Ni2Co3RuSi4 (P2/m)

This crystal was modelled from NiCo2Ge2 (Pmma; itself a constructed crystal) by replacing Ge by Si, then replacing 25% of the Co by Ru in an ordered pattern.

Method
We optimised the atoms and lattice with plane-wave r2SCAN in VASP, keeping the symmetry. For comparison we relaxed it with PBEsol (VASP) and the machine-learned potential MACE-MPA-0.

Computing times, on virtual CPUs of a shared Intel Xeon server
Method | k-points | One run
r2SCAN (VASP) | 6×8×5 | not given
r2SCAN (GPAW) | 6×8×5 | 4.9 min on 8 CPUs
PBEsol (VASP) | 6×8×5 | not given
MACE-MPA-0 | n/a | under 1 s on 1 CPU
One run is the wall time to compute the 10-atom cell from scratch, at fixed geometry with those k-points, plus any analysis of its bands, orbitals and charges, which differs between methods.

A machine-learned potential finds that this structure, once disturbed, distorts and gains at least 7 meV per atom. The properties listed below are for a state with no moment on Co or Ni. The density of states is a broadened average over interpolated bands, and can be 20% or more from the value at the Fermi level itself.

Structure
The crystal is monoclinic (P2/m). Its primitive cell in POSCAR format:
Ni2Co3RuSi4
1.0
4.9876 0 0.0233
0 3.6885 0
0.031 0 6.4729
Ru Co Ni Si
1 3 2 4
Direct
0.5 0 0
0 0 0
0.7643 0 0.3406
0.2357 0 0.6594
0.5 0.5 0.5
0 0.5 0.5
0.7551 0 0.6863
0.2449 0 0.3137
0.7697 0.5 0.1385
0.2303 0.5 0.8615

Stability
At 0 K, MACE-MPA-0 finds it unstable, with imaginary vibration at the zone centre (down to 26i cm⁻¹).

Properties
Formation energy (eV/atom): r2SCAN gives −0.352, PBEsol gives −0.503, MACE-MPA-0 gives −0.410
Volume per atom (Å³): r2SCAN gives 11.91, PBEsol gives 11.83, MACE-MPA-0 gives 12.26
Bulk modulus (GPa): MACE-MPA-0 gives 203
Density of states within 0.4 eV of E_F (states/eV per atom): r2SCAN gives 0.60, PBEsol gives 0.67

It has no band gap in r2SCAN, and the states at the Fermi level are mainly Co d and Ni d.